Relaxed crystal structures

La5YGe4 (P4/mmm), relaxed in r2SCAN:
{"group": "P4/mmm", "cell": {"a": 3.988, "c": 16.992}, "sites": [["La", "1a", 0, 0, 0], ["La", "2g", 0, 0, 0.1878], ["La", "2h", 0.5, 0.5, 0.3185], ["Y", "1d", 0.5, 0.5, 0.5], ["Ge", "2g", 0, 0, 0.4062], ["Ge", "2h", 0.5, 0.5, 0.1106]]}

La5YGe4 (P312), relaxed in r2SCAN:
{"group": "P312", "cell": {"a": 9.079, "c": 20.666}, "sites": [["Ge", "1a", 0, 0, 0], ["Ge", "1b", 0, 0, 0.5], ["Y", "1c", "1/3", "2/3", 0], ["La", "2h", "1/3", "2/3", 0.1665], ["Y", "2h", "1/3", "2/3", 0.3324], ["La", "1d", "1/3", "2/3", 0.5], ["La", "1e", "2/3", "1/3", 0], ["Y", "2i", "2/3", "1/3", 0.1667], ["La", "2i", "2/3", "1/3", 0.3319], ["La", "1f", "2/3", "1/3", 0.5], ["La", "6l", 0.2575, 0.0004, 0.0843], ["La", "6l", 0.74, -0.0009, 0.2492], ["La", "6l", 0.2565, 0.0013, 0.4139], ["Ge", "6l", 0.6074, 0.0005, 0.085], ["Ge", "6l", 0.388, 0.0011, 0.2487], ["Ge", "6l", 0.6029, -0.0082, 0.4103]]}

La5YGe4 (I-4), relaxed in r2SCAN:
{"group": "I-4", "cell": {"a": 9.202, "c": 28.158}, "sites": [["Y", "8g", 0.0696, 0.8116, 0.8916], ["La", "8g", 0.0688, 0.8215, 0.2305], ["La", "8g", 0.0704, 0.8144, 0.5636], ["La", "8g", 0.3032, 0.0641, 0.9824], ["La", "8g", 0.3176, 0.0715, 0.3136], ["La", "8g", 0.3174, 0.0629, 0.6445], ["Ge", "4e", 0, 0, 0.3338], ["Ge", "4f", 0, 0.5, 0.5854], ["Ge", "8g", 0.3701, 0.7485, 0.2918], ["Ge", "8g", 0.3849, 0.738, 0.624], ["Ge", "8g", 0.3688, 0.7532, 0.9583]]}

La5YGe4 (I4/mcm), relaxed in r2SCAN:
{"group": "I4/mcm", "cell": {"a": 12.078, "c": 15.788}, "sites": [["La", "32m", 0.0723, 0.2019, 0.1397], ["La", "8h", 0.1635, 0.6635, 0], ["Y", "8g", 0, 0.5, 0.1439], ["Ge", "16l", 0.1648, 0.6648, 0.1922], ["Ge", "8h", 0.3852, 0.8852, 0], ["Ge", "4c", 0, 0, 0], ["Ge", "4a", 0, 0, 0.25]]}

La5YGe4 (P21/m), relaxed in r2SCAN:
{"group": "P2_1/m", "cell": {"a": 8.142, "b": 4.381, "c": 16.919, "beta": 90.76}, "sites": [["Ge", "2e", 0.761, 0.25, 0.5399], ["Ge", "2e", 0.265, 0.25, 0.9552], ["Ge", "2e", 0.125, 0.25, 0.2049], ["Ge", "2e", 0.6491, 0.25, 0.2891], ["La", "2e", 0.0093, 0.25, 0.3946], ["La", "2e", 0.5111, 0.25, 0.1071], ["La", "2e", 0.8742, 0.25, 0.9323], ["La", "2e", 0.3762, 0.25, 0.5736], ["Y", "2e", 0.151, 0.25, 0.7817], ["La", "2e", 0.654, 0.25, 0.7181]]}

La5YGe4 (Cc), relaxed in r2SCAN:
{"group": "Cc", "cell": {"a": 22.59, "b": 13.19, "c": 8.055, "beta": 89.48}, "sites": [["Y", "4a", 0, 0.0064, 0.136], ["La", "4a", 0.3255, 0.0024, 0.4895], ["La", "4a", 0.664, 0.001, 0.8225], ["La", "4a", 0.8727, 0.2446, 0.6359], ["La", "4a", 0.204, 0.2559, 0.9769], ["La", "4a", 0.5365, 0.259, 0.3078], ["Y", "4a", 0.1025, 0.198, 0.3228], ["La", "4a", 0.4396, 0.1875, 0.6432], ["La", "4a", 0.7698, 0.1847, 0.9736], ["La", "4a", 0.1757, 0.0653, 0.6406], ["La", "4a", 0.5191, 0.0625, 0.9819], ["La", "4a", 0.8559, 0.0666, 0.3064], ["Ge", "4a", 0.4331, 0.9324, 0.7745], ["Ge", "4a", 0.7699, 0.9386, 0.1039], ["Ge", "4a", 0.9807, 0.1774, 0.4317], ["Ge", "4a", 0.3102, 0.1863, 0.7673], ["Ge", "4a", 0.6431, 0.1884, 0.1104], ["Ge", "4a", 0.9211, 0.8806, 0.4283], ["Ge", "4a", 0.2343, 0.8771, 0.7794], ["Ge", "4a", 0.5818, 0.8706, 0.1077]]}

La5YGe4 (C2/m), relaxed in r2SCAN:
{"group": "C2/m", "cell": {"a": 8.059, "b": 43.978, "c": 8.08, "beta": 90}, "sites": [["La", "2a", 0, 0, 0], ["La", "8j", 0.1684, 0.0476, 0.332], ["La", "8j", 0.1678, 0.2111, 0.664], ["La", "8j", 0.1681, 0.2888, 0.8365], ["La", "8j", 0.168, 0.4524, 0.1686], ["La", "8j", 0.1701, 0.1141, 0.6697], ["La", "8j", 0.1696, 0.3859, 0.8297], ["Y", "2d", 0, 0.5, 0.5], ["Y", "4g", 0, 0.1632, 0], ["Y", "4h", 0, 0.336, 0.5], ["Ge", "4g", 0, 0.0818, 0], ["Ge", "4g", 0, 0.2307, 0], ["Ge", "4h", 0, 0.2691, 0.5], ["Ge", "4h", 0, 0.4204, 0.5], ["Ge", "4i", 0.1381, 0, 0.6304], ["Ge", "4i", 0.3694, 0, 0.1382], ["Ge", "8j", 0.1352, 0.3384, 0.1364], ["Ge", "8j", 0.1358, 0.1616, 0.3636]]}

La5YGe4 (R3), relaxed in r2SCAN:
{"group": "R3", "cell": {"a": 9.101, "c": 37.398}, "sites": [["Y", "3a", 0, 0, 0], ["Y", "3a", 0, 0, 0.5002], ["Y", "3a", 0, 0, 0.0932], ["La", "3a", 0, 0, 0.4032], ["La", "3a", 0, 0, 0.5975], ["La", "3a", 0, 0, 0.9033], ["La", "9b", 0.9342, 0.5978, 0.0389], ["La", "9b", 0.9349, 0.5977, 0.5386], ["La", "9b", 0.0647, 0.4018, 0.9629], ["La", "9b", 0.069, 0.4035, 0.4625], ["Ge", "9b", 0.0359, 0.2987, 0.0459], ["Ge", "9b", 0.0358, 0.3027, 0.5446], ["Ge", "9b", 0.9647, 0.6964, 0.9565], ["Ge", "9b", 0.9564, 0.6861, 0.456]]}

La5YGe4 (P1), relaxed in r2SCAN:
{"group": "P1", "cell": {"a": 9.129, "b": 9.089, "c": 13.516, "alpha": 89.8, "beta": 70.3, "gamma": 119.88}, "sites": [["Y", "1a", 0, 0, 0], ["La", "1a", 0.8049, 0.905, 0.2896], ["La", "1a", 0.1929, 0.0937, 0.7095], ["Y", "1a", 0.8621, 0.5682, 0.1146], ["La", "1a", 0.3278, 0.2957, 0.1136], ["La", "1a", 0.5898, 0.0301, 0.1131], ["La", "1a", 0.1438, 0.4416, 0.8855], ["La", "1a", 0.6758, 0.6996, 0.886], ["La", "1a", 0.4107, 0.9685, 0.8869], ["Ge", "1a", 0.9476, 0.2713, 0.1302], ["Ge", "1a", 0.6159, 0.6859, 0.1315], ["Ge", "1a", 0.1748, 0.9137, 0.1329], ["Ge", "1a", 0.0481, 0.7338, 0.8729], ["Ge", "1a", 0.3931, 0.3103, 0.8669], ["Ge", "1a", 0.8211, 0.079, 0.867], ["Y", "1a", 0.0007, 0.4992, 0.4989], ["La", "1a", 0.8055, 0.4014, 0.7921], ["La", "1a", 0.2026, 0.5989, 0.2073], ["La", "1a", 0.8579, 0.0588, 0.6139], ["La", "1a", 0.3243, 0.7967, 0.6142], ["La", "1a", 0.5879, 0.5259, 0.6118], ["La", "1a", 0.1412, 0.9401, 0.386], ["La", "1a", 0.6771, 0.2051, 0.3827], ["La", "1a", 0.4154, 0.4725, 0.3838], ["Ge", "1a", 0.9464, 0.7573, 0.6319], ["Ge", "1a", 0.6076, 0.1867, 0.6316], ["Ge", "1a", 0.1798, 0.4181, 0.6318], ["Ge", "1a", 0.0546, 0.2411, 0.366], ["Ge", "1a", 0.3925, 0.8134, 0.3677], ["Ge", "1a", 0.8251, 0.5832, 0.3619]]}

La5YGe4 (R-3), relaxed in r2SCAN:
{"group": "R-3", "cell": {"a": 9.097, "c": 37.454}, "sites": [["Y", "3a", 0, 0, 0], ["La", "3b", 0, 0, 0.5], ["Y", "6c", 0, 0, 0.0925], ["La", "6c", 0, 0, 0.4019], ["La", "18f", 0.9323, 0.5973, 0.038], ["La", "18f", 0.0679, 0.4025, 0.4618], ["Ge", "18f", 0.0377, 0.3003, 0.045], ["Ge", "18f", 0.9557, 0.6799, 0.4544]]}

La5YGe4 (Cc), relaxed in r2SCAN:
{"group": "Cc", "cell": {"a": 23.016, "b": 12.99, "c": 7.994, "beta": 91.62}, "sites": [["La", "4a", 0, 0.003, 0], ["La", "4a", 0.0207, 0.4386, 0.8595], ["La", "4a", 0.0388, 0.2632, 0.17], ["La", "4a", 0.1032, 0.1928, 0.6441], ["La", "4a", 0.168, 0.4911, 0.6608], ["La", "4a", 0.1837, 0.068, 0.9807], ["La", "4a", 0.2692, 0.3172, 0.8171], ["La", "4a", 0.3282, 0.0005, 0.3376], ["La", "4a", 0.3536, 0.4357, 0.1503], ["La", "4a", 0.3724, 0.2455, 0.4908], ["Y", "4a", 0.2103, 0.2464, 0.3095], ["Y", "4a", 0.4296, 0.1844, 1.0051], ["Ge", "4a", 0.1021, 0.07, 0.2804], ["Ge", "4a", 0.1453, 0.3158, 0.9554], ["Ge", "4a", 0.2452, 0.1263, 0.6083], ["Ge", "4a", 0.2668, 0.4342, 0.4341], ["Ge", "4a", 0.3101, 0.1884, 0.1148], ["Ge", "4a", 0.4154, 0.3711, 0.7911], ["Ge", "4a", 0.4346, 0.0562, 0.6422], ["Ge", "4a", 0.4794, 0.3019, 0.2875]]}
